Relaxed structures: Pm-3m HoMg(100) on P-421m AgYTe2(100)

7 cells of HoMg(100) on 3 of AgYTe2(100), with [012] along [01-1]; the film is strained by +3.5% and −3.5% in the plane and +0.1% along its normal. The learned potential PET-MAD placed the film on the substrate, for up to three pairs of terminations. DFT then relaxed up to 6 Å on each side of the interface, with the rest of the substrate held and the rest of the film rigid, and the same atoms of each slab alone.

The interface (21 Ag, 28 Ho, 28 Mg, 42 Te and 21 Y atoms), relaxed in r2SCAN+rVV10:
140
Lattice="4.6337 7.1244 0 -9.2674 7.1244 0 0 0 53.76" pbc="T T F"
Te -1.112 2.335 7.202
Te -5.745 9.46 7.202
Te -1.112 9.46 7.202
Y -3.441 3.375 8.794
Y 1.193 3.375 8.794
Y -3.441 10.5 8.794
Ag -0.832 0.658 9.322
Ag -5.466 7.782 9.322
Ag -0.832 7.782 9.322
Te -5.755 5.102 10.136
Te -1.122 5.102 10.136
Te -5.755 12.227 10.136
Te -7.971 8.648 11.095
Te -3.337 8.648 11.095
Te 1.296 8.648 11.095
Ag -4.678 3.663 12.453
Ag -0.044 3.663 12.453
Y -5.608 7.074 12.452
Y -0.974 7.074 12.452
Y 3.659 7.074 12.452
Ag -4.678 10.788 12.453
Te -3.31 5.682 13.88
Te 1.324 5.682 13.88
Te -3.31 12.807 13.88
Te -1.324 2.12 14.558
Te -5.958 9.245 14.558
Te -1.324 9.245 14.558
Ag 0 0 16
Y -3.696 3.562 16
Y 0.937 3.562 16
Ag -4.634 7.124 16
Ag 0 7.124 16
Y -3.696 10.687 16
Te -5.958 5.004 17.442
Te -1.324 5.004 17.442
Te -5.958 12.129 17.442
Te -7.944 8.566 18.12
Te -3.31 8.566 18.12
Te 1.324 8.566 18.12
Ag -4.634 3.562 19.562
Ag 0 3.562 19.562
Y -5.571 7.124 19.562
Y -0.937 7.124 19.562
Y 3.696 7.124 19.562
Ag -4.634 10.687 19.562
Te -3.31 5.682 21.004
Te 1.324 5.682 21.004
Te -3.31 12.807 21.004
Te -1.324 2.12 21.683
Te -5.958 9.245 21.683
Te -1.324 9.245 21.683
Ag 0 0 23.125
Y -3.696 3.562 23.125
Y 0.937 3.562 23.125
Ag -4.634 7.124 23.125
Ag 0 7.124 23.125
Y -3.696 10.687 23.125
Te -5.958 5.004 24.567
Te -1.324 5.004 24.567
Te -5.958 12.129 24.567
Te -7.944 8.566 25.245
Te -3.31 8.566 25.245
Te 1.324 8.566 25.245
Ag -4.182 3.8 26.427
Ag 0.086 3.616 26.669
Y -5.616 7.07 26.699
Y 3.697 7.15 26.668
Ag -4.582 10.655 26.663
Y -0.97 7.094 26.766
Te 1.392 5.744 28.055
Te -3.396 12.772 28.075
Te -3.361 5.724 28.183
Te -1.175 2.169 28.829
Te -5.863 8.955 29.055
Te -0.918 8.565 29.549
Y -3.282 10.403 29.818
Y 1.216 3.69 30.082
Y -3.55 3.559 30.219
Ag 0.348 0.905 30.975
Te -5.971 5.435 31.283
Te -1.132 5.013 31.627
Ag 2.422 6.89 31.709
Te -5.266 11.254 31.928
Ag -3.106 8.11 31.981
Ho -6.079 8.351 32.457
Ho -0.24 7.783 32.735
Ho -1.44 2.313 33.074
Ho -3.683 5.39 33.282
Ho 1.449 4.563 33.411
Ho -2.329 10.584 33.364
Ho -4.301 13.644 33.441
Mg -3.145 7.991 34.938
Mg 2.18 7.085 35.045
Mg 0.428 10.005 35.013
Mg 1.129 1.943 35.112
Mg -1.095 5.046 35.138
Mg -6.247 6.137 35.128
Mg -5.106 10.907 35.057
Ho -1.599 2.442 36.837
Ho -0.438 7.556 36.817
Ho -2.337 10.608 36.845
Ho 1.614 4.516 36.938
Ho -3.696 5.455 36.938
Ho -4.393 13.589 36.876
Ho -5.625 8.549 36.958
Mg 0.956 1.933 38.744
Mg -1.03 4.987 38.744
Mg -6.326 6.005 38.744
Mg 2.28 7.022 38.744
Mg -3.016 8.04 38.744
Mg 0.294 10.076 38.744
Mg -5.002 11.093 38.744
Ho -1.692 2.442 40.628
Ho 1.618 4.478 40.628
Ho -3.678 5.496 40.628
Ho -0.368 7.531 40.628
Ho -5.664 8.549 40.628
Ho -2.354 10.584 40.628
Ho -4.34 13.638 40.628
Mg 0.959 1.933 42.52
Mg -1.027 4.986 42.52
Mg -6.323 6.004 42.52
Mg 2.283 7.021 42.52
Mg -3.013 8.039 42.52
Mg 0.297 10.075 42.52
Mg -4.999 11.092 42.52
Ho -1.69 2.44 44.448
Ho 1.619 4.476 44.448
Ho -3.676 5.493 44.448
Ho -0.366 7.529 44.448
Ho -5.662 8.547 44.448
Ho -2.352 10.582 44.448
Ho -4.338 13.636 44.448
Mg 0.961 1.932 46.42
Mg -1.025 4.985 46.42
Mg -6.321 6.003 46.42
Mg 2.284 7.021 46.42
Mg -3.011 8.038 46.42
Mg 0.299 10.074 46.42
Mg -4.997 11.092 46.42

The strained slab of Pm-3m HoMg(100) alone (28 Ho and 28 Mg atoms), relaxed in r2SCAN+rVV10:
56
Lattice="4.6337 7.1244 0 -9.2674 7.1244 0 0 0 26.88" pbc="T T F"
Ho -1.694 2.467 6.932
Ho 1.616 4.503 6.932
Ho -3.68 5.52 6.932
Ho -0.37 7.556 6.932
Ho -5.666 8.574 6.932
Ho -2.356 10.609 6.932
Ho -4.342 13.662 6.932
Mg 0.954 1.958 8.712
Mg -1.032 5.011 8.712
Mg -6.328 6.029 8.712
Mg 2.278 7.047 8.712
Mg -3.018 8.065 8.712
Mg 0.292 10.1 8.712
Mg -5.004 11.118 8.712
Ho -1.694 2.467 10.557
Ho 1.616 4.503 10.557
Ho -3.68 5.52 10.557
Ho -0.37 7.556 10.557
Ho -5.666 8.574 10.557
Ho -2.356 10.609 10.557
Ho -4.342 13.662 10.557
Mg 0.954 1.958 12.449
Mg -1.032 5.011 12.449
Mg -6.328 6.029 12.449
Mg 2.278 7.047 12.449
Mg -3.018 8.065 12.449
Mg 0.292 10.1 12.449
Mg -5.004 11.118 12.449
Ho -1.694 2.467 14.333
Ho 1.616 4.503 14.333
Ho -3.68 5.52 14.333
Ho -0.37 7.556 14.333
Ho -5.666 8.574 14.333
Ho -2.356 10.609 14.333
Ho -4.342 13.662 14.333
Mg 0.957 1.957 16.224
Mg -1.029 5.011 16.224
Mg -6.325 6.028 16.224
Mg 2.281 7.046 16.224
Mg -3.015 8.064 16.224
Mg 0.295 10.099 16.224
Mg -5.001 11.117 16.224
Ho -1.692 2.465 18.152
Ho 1.617 4.5 18.152
Ho -3.678 5.518 18.152
Ho -0.369 7.554 18.152
Ho -5.664 8.571 18.152
Ho -2.354 10.607 18.152
Ho -4.34 13.66 18.152
Mg 0.959 1.956 20.125
Mg -1.027 5.01 20.125
Mg -6.323 6.028 20.125
Mg 2.282 7.045 20.125
Mg -3.013 8.063 20.125
Mg 0.297 10.099 20.125
Mg -4.999 11.116 20.125

The interface (21 Ag, 28 Ho, 28 Mg, 42 Te and 21 Y atoms), relaxed in r2SCAN+rVV10:
140
Lattice="4.6337 7.1244 0 -9.2674 7.1244 0 0 0 53.76" pbc="T T F"
Te -1.112 2.335 7.397
Te -5.745 9.46 7.397
Te -1.112 9.46 7.397
Y -3.441 3.375 8.989
Y 1.193 3.375 8.989
Y -3.441 10.5 8.989
Ag -0.832 0.658 9.517
Ag -5.466 7.782 9.517
Ag -0.832 7.782 9.517
Te -5.755 5.102 10.332
Te -1.122 5.102 10.332
Te -5.755 12.227 10.332
Te -7.971 8.648 11.29
Te -3.337 8.648 11.29
Te 1.296 8.648 11.29
Ag -4.678 3.663 12.649
Ag -0.044 3.663 12.649
Y -5.608 7.074 12.647
Y -0.974 7.074 12.647
Y 3.659 7.074 12.647
Ag -4.678 10.788 12.649
Te -3.31 5.682 14.075
Te 1.324 5.682 14.075
Te -3.31 12.807 14.075
Te -1.324 2.12 14.754
Te -5.958 9.245 14.754
Te -1.324 9.245 14.754
Ag 0 0 16.196
Y -3.696 3.562 16.196
Y 0.937 3.562 16.196
Ag -4.634 7.124 16.196
Ag 0 7.124 16.196
Y -3.696 10.687 16.196
Te -5.958 5.004 17.638
Te -1.324 5.004 17.638
Te -5.958 12.129 17.638
Te -7.944 8.566 18.316
Te -3.31 8.566 18.316
Te 1.324 8.566 18.316
Ag -4.634 3.562 19.758
Ag 0 3.562 19.758
Y -5.571 7.124 19.758
Y -0.937 7.124 19.758
Y 3.696 7.124 19.758
Ag -4.634 10.687 19.758
Te -3.31 5.682 21.2
Te 1.324 5.682 21.2
Te -3.31 12.807 21.2
Te -1.324 2.12 21.878
Te -5.958 9.245 21.878
Te -1.324 9.245 21.878
Ag 0 0 23.32
Y -3.696 3.562 23.32
Y 0.937 3.562 23.32
Ag -4.634 7.124 23.32
Ag 0 7.124 23.32
Y -3.696 10.687 23.32
Te -5.958 5.004 24.762
Te -1.324 5.004 24.762
Te -5.958 12.129 24.762
Te -7.944 8.566 25.44
Te -3.31 8.566 25.44
Te 1.324 8.566 25.44
Ag -4.439 3.702 26.806
Y 3.704 7.116 26.838
Ag 0.084 3.673 26.871
Y -5.59 7.101 26.898
Y -0.971 7.108 26.898
Ag -4.635 10.669 26.891
Te -3.352 5.781 28.416
Te 1.342 5.828 28.386
Te -3.362 12.813 28.366
Te -1.286 9.37 28.867
Te -1.166 2.118 28.96
Te -6.005 9.208 29.079
Y -3.657 10.575 30.327
Y -3.381 3.539 30.395
Y 0.968 3.652 30.381
Ag 0.324 7.768 30.517
Ag -8.641 7.542 30.591
Ag -2.391 8.167 31.811
Te -0.962 5.432 31.861
Te -5.778 4.554 31.985
Mg -6.629 8.803 32.288
Te -5.823 11.588 32.33
Mg 1.834 6.977 32.596
Mg -3.277 13.185 32.852
Mg -4.448 6.994 33.038
Mg -0.188 9.183 33.011
Mg -0.228 1.373 33.152
Mg -2.22 3.71 33.554
Ho -3.746 9.809 34.329
Ho 0.931 3.95 34.508
Ho -1.475 6.739 34.729
Ho -4.928 4.59 35.044
Ho -5.475 12.95 35.154
Ho -6.804 7.76 35.265
Ho 1.803 8.582 35.322
Mg -1.996 4.221 36.673
Mg -4.018 7.285 36.712
Mg -0.131 1.303 36.848
Mg -1.026 9.21 36.763
Mg -6.076 10.332 36.825
Mg -2.891 12.169 36.801
Mg 1.026 6.095 36.899
Ho 0.488 3.664 38.682
Ho -4.808 4.681 38.682
Ho -1.498 6.717 38.682
Ho -6.793 7.735 38.682
Ho 1.812 8.753 38.682
Ho -3.484 9.77 38.682
Ho -5.47 12.824 38.682
Mg -0.174 1.119 40.565
Mg -2.16 4.173 40.565
Mg 1.15 6.208 40.565
Mg -4.146 7.226 40.565
Mg -0.836 9.261 40.565
Mg -6.131 10.279 40.565
Mg -2.822 12.315 40.565
Ho 0.486 3.663 42.486
Ho -4.809 4.681 42.486
Ho -1.5 6.716 42.486
Ho -6.795 7.734 42.486
Ho 1.81 8.752 42.486
Ho -3.486 9.77 42.486
Ho -5.471 12.823 42.486
Mg -0.171 1.12 44.399
Mg -2.157 4.173 44.399
Mg 1.153 6.209 44.399
Mg -4.143 7.227 44.399
Mg -0.833 9.262 44.399
Mg -6.129 10.28 44.399
Mg -2.819 12.316 44.399
Ho 0.49 3.662 46.257
Ho -4.805 4.679 46.257
Ho -1.495 6.715 46.257
Ho -6.791 7.733 46.257
Ho 1.814 8.751 46.257
Ho -3.481 9.768 46.257
Ho -5.467 12.822 46.257

The strained slab of Pm-3m HoMg(100) alone (28 Ho and 28 Mg atoms), relaxed in r2SCAN+rVV10:
56
Lattice="4.6337 7.1244 0 -9.2674 7.1244 0 0 0 26.88" pbc="T T F"
Mg -0.217 1.149 6.818
Mg -2.204 4.201 6.818
Mg 1.104 6.236 6.819
Mg -4.194 7.254 6.819
Mg -0.88 9.29 6.819
Mg -6.178 10.306 6.819
Mg -2.862 12.343 6.818
Ho 0.442 3.692 8.837
Ho -4.852 4.71 8.837
Ho -1.544 6.746 8.836
Ho -6.839 7.763 8.837
Ho 1.769 8.781 8.836
Ho -3.529 9.799 8.836
Ho -5.513 12.852 8.835
Mg -0.219 1.148 10.706
Mg -2.205 4.201 10.706
Mg 1.105 6.237 10.705
Mg -4.191 7.255 10.706
Mg -0.881 9.29 10.705
Mg -6.177 10.308 10.705
Mg -2.867 12.343 10.706
Ho 0.443 3.692 12.552
Ho -4.853 4.71 12.552
Ho -1.543 6.746 12.552
Ho -6.839 7.763 12.552
Ho 1.766 8.781 12.552
Ho -3.529 9.799 12.552
Ho -5.515 12.852 12.552
Mg -0.219 1.148 14.435
Mg -2.205 4.201 14.435
Mg 1.105 6.237 14.435
Mg -4.191 7.255 14.435
Mg -0.881 9.29 14.435
Mg -6.177 10.308 14.435
Mg -2.867 12.344 14.435
Ho 0.441 3.692 16.356
Ho -4.855 4.71 16.356
Ho -1.545 6.745 16.356
Ho -6.841 7.763 16.356
Ho 1.764 8.781 16.356
Ho -3.531 9.798 16.356
Ho -5.517 12.852 16.356
Mg -0.217 1.149 18.27
Mg -2.203 4.202 18.27
Mg 1.107 6.238 18.27
Mg -4.189 7.255 18.27
Mg -0.879 9.291 18.27
Mg -6.174 10.309 18.27
Mg -2.865 12.344 18.27
Ho 0.445 3.69 20.127
Ho -4.851 4.708 20.127
Ho -1.541 6.744 20.127
Ho -6.837 7.761 20.127
Ho 1.769 8.779 20.127
Ho -3.527 9.797 20.127
Ho -5.513 12.85 20.127
